Relaxed surfaces of InZr4N3 (P63/mmc)

Miller indices refer to the conventional cell with roughly a = 3.3 Å, c = 25.2 Å. A slab's termination, or an adsorbate's site, needn't be the most stable one. Unless it was free, the lattice is the bulk crystal's, which may come from another functional.

A (0001) slab (2 In, 6 N and 8 Zr atoms), relaxed in r2SCAN with the first 9 atoms held:
16
Lattice="3.2593 0 0 -1.6297 2.8227 0 0 0 38.102" pbc="T T F"
Zr 1.63 0.941 12.534
N 0 0 13.898
Zr 0 1.882 15.262
N 1.63 0.941 16.529
Zr 0 0 17.806
In 0 1.882 20.296
Zr 0 0 22.787
N 1.63 0.941 24.063
Zr 0 1.882 25.33
In 1.63 0.941 7.466
Zr 0 0 9.989
N 0 1.882 11.277
N 0 0 26.683
Zr 1.63 0.941 28.056
N 0 1.882 29.308
Zr 0 0 30.584

A (10-10) slab (8 In, 24 N and 32 Zr atoms), relaxed in r2SCAN with the first 40 atoms held:
64
Lattice="3.2593 0 0 0 25.5925 0 0 0 30.995" pbc="T T F"
Zr 1.63 1.364 12.204
Zr 1.63 11.432 12.204
N 1.63 15.427 12.204
N 1.63 22.962 12.204
N 0 2.631 13.145
N 0 10.165 13.145
Zr 0 14.16 13.145
In 0 19.194 13.145
Zr 0 24.229 13.145
N 1.63 0 14.086
Zr 1.63 3.908 14.086
Zr 1.63 8.889 14.086
N 1.63 12.796 14.086
Zr 1.63 16.704 14.086
Zr 1.63 21.685 14.086
Zr 0 1.364 15.027
In 0 6.398 15.027
Zr 0 11.432 15.027
N 0 15.427 15.027
N 0 22.962 15.027
N 1.63 2.631 15.968
N 1.63 10.165 15.968
Zr 1.63 14.16 15.968
In 1.63 19.194 15.968
Zr 1.63 24.229 15.968
N 0 0 16.909
Zr 0 3.908 16.909
Zr 0 8.889 16.909
N 0 12.796 16.909
Zr 0 16.704 16.909
Zr 0 21.685 16.909
Zr 1.63 1.364 17.85
In 1.63 6.398 17.85
Zr 1.63 11.432 17.85
N 1.63 15.427 17.85
N 1.63 22.962 17.85
N 0 2.631 18.791
N 0 10.165 18.791
Zr 0 14.16 18.791
Zr 0 24.229 18.791
In 0 19.194 7.594
Zr 1.63 16.627 8.591
Zr 1.63 21.761 8.591
N 0 15.342 9.341
N 0 23.047 9.341
In 1.63 19.194 10.306
Zr 1.63 14.159 10.422
Zr 1.63 24.229 10.422
N 0 0.076 11.257
N 0 12.72 11.257
Zr 0 16.717 11.268
Zr 0 21.672 11.268
Zr 1.63 3.921 19.727
Zr 1.63 8.876 19.727
N 1.63 12.872 19.738
N 1.63 25.517 19.738
Zr 0 1.363 20.573
Zr 0 11.433 20.573
In 0 6.398 20.689
N 1.63 2.546 21.654
N 1.63 10.25 21.654
Zr 0 3.831 22.404
Zr 0 8.965 22.404
In 1.63 6.398 23.401

A (10-11) slab (8 In, 24 N and 32 Zr atoms), relaxed in r2SCAN with the first 42 atoms held:
64
Lattice="3.2593 0 0 1.6297 25.7477 0 0 0 31.0932" pbc="T T F"
N 1.63 14.612 11.763
N 3.259 24.819 11.942
N 3.259 9.279 12.121
Zr 3.259 13.25 12.559
N 1.63 22.101 12.589
Zr 1.63 7.907 12.917
Zr 3.259 0.324 13.027
In 3.259 18.254 13.111
N 1.63 11.791 13.345
In 3.259 5.328 13.579
Zr 3.259 23.257 13.663
Zr 1.63 15.675 13.773
N 1.63 1.48 14.101
Zr 3.259 10.332 14.131
Zr 1.63 20.626 14.32
N 3.259 14.303 14.569
N 1.63 24.51 14.748
N 1.63 8.969 14.927
Zr 3.259 2.646 15.176
Zr 1.63 12.94 15.365
N 3.259 21.792 15.395
Zr 3.259 7.597 15.722
Zr 1.63 0.015 15.833
In 1.63 17.944 15.917
N 3.259 11.481 16.151
In 1.63 5.019 16.385
Zr 1.63 22.948 16.469
Zr 3.259 15.365 16.579
N 3.259 1.171 16.907
Zr 1.63 10.023 16.936
Zr 3.259 20.316 17.125
N 1.63 13.993 17.374
N 3.259 24.2 17.554
N 3.259 8.66 17.733
Zr 1.63 2.337 17.982
Zr 3.259 12.631 18.171
N 1.63 21.482 18.2
Zr 1.63 7.288 18.528
Zr 1.63 25.453 18.638
N 1.63 11.172 18.956
In 3.259 4.709 19.19
Zr 3.259 22.639 19.274
In 3.259 18.845 7.591
Zr 1.63 16.193 8.303
N 3.259 14.829 8.908
Zr 1.63 21.282 8.861
N 3.259 22.477 9.744
Zr 1.63 13.55 9.857
In 1.63 18.556 10.29
N 3.259 12.055 10.575
Zr 1.63 23.531 10.95
Zr 3.259 15.998 10.975
Zr 1.63 10.717 11.466
Zr 3.259 20.907 11.517
Zr 3.259 9.702 19.65
N 1.63 0.854 19.716
N 1.63 23.798 20.348
N 1.63 8.423 20.595
Zr 3.259 2.045 20.818
Zr 3.259 7.066 21.205
Zr 3.259 25.124 21.323
In 1.63 4.536 22.095
N 3.259 0.413 22.53
Zr 1.63 1.567 23.359

A (10-12) slab (8 In, 24 N and 32 Zr atoms), relaxed in r2SCAN with the first 40 atoms held:
64
Lattice="3.2593 0 0 0 26.2077 0 0 0 30.4654" pbc="T T F"
Zr 1.63 9.745 11.723
Zr 0 15.096 11.94
Zr 0 25.513 12.311
N 0 8.305 12.369
N 1.63 13.646 12.584
Zr 1.63 22.646 12.642
Zr 1.63 6.856 13.013
Zr 0 19.96 13.013
Zr 0 12.206 13.23
In 0 4.221 13.395
N 1.63 0.34 13.502
N 1.63 10.672 13.855
N 0 23.776 13.855
N 1.63 21.004 14.207
In 0 17.122 14.314
Zr 0 9.137 14.48
Zr 0 1.384 14.696
Zr 1.63 14.488 14.696
N 1.63 7.697 15.125
Zr 1.63 24.905 15.067
N 0 13.038 15.34
Zr 0 22.038 15.398
Zr 0 6.248 15.769
Zr 1.63 19.352 15.769
Zr 1.63 11.598 15.986
In 1.63 3.613 16.152
N 0 25.939 16.259
N 0 10.064 16.611
N 1.63 23.168 16.611
N 0 20.396 16.963
In 1.63 16.514 17.07
Zr 1.63 8.529 17.236
Zr 1.63 0.776 17.453
Zr 0 13.88 17.453
Zr 0 24.297 17.823
N 0 7.089 17.882
N 1.63 12.43 18.096
Zr 1.63 21.43 18.155
Zr 1.63 5.64 18.526
Zr 0 10.99 18.742
Zr 0 21.307 7.744
In 0 18.207 8.659
N 1.63 22.367 8.691
Zr 1.63 15.576 9.295
N 0 14.164 9.768
Zr 0 23.268 10.005
Zr 1.63 20.563 10.217
Zr 1.63 12.785 10.568
N 0 11.205 11.076
N 1.63 24.476 11.122
N 0 21.628 11.445
In 1.63 17.751 11.486
In 0 2.984 18.98
N 1.63 25.315 19.021
N 0 22.467 19.344
N 1.63 9.531 19.389
Zr 0 7.95 19.897
Zr 0 0.173 20.248
Zr 1.63 23.676 20.46
N 1.63 6.571 20.697
Zr 0 5.159 21.17
In 1.63 2.529 21.807
N 0 24.576 21.774
Zr 1.63 25.637 22.721
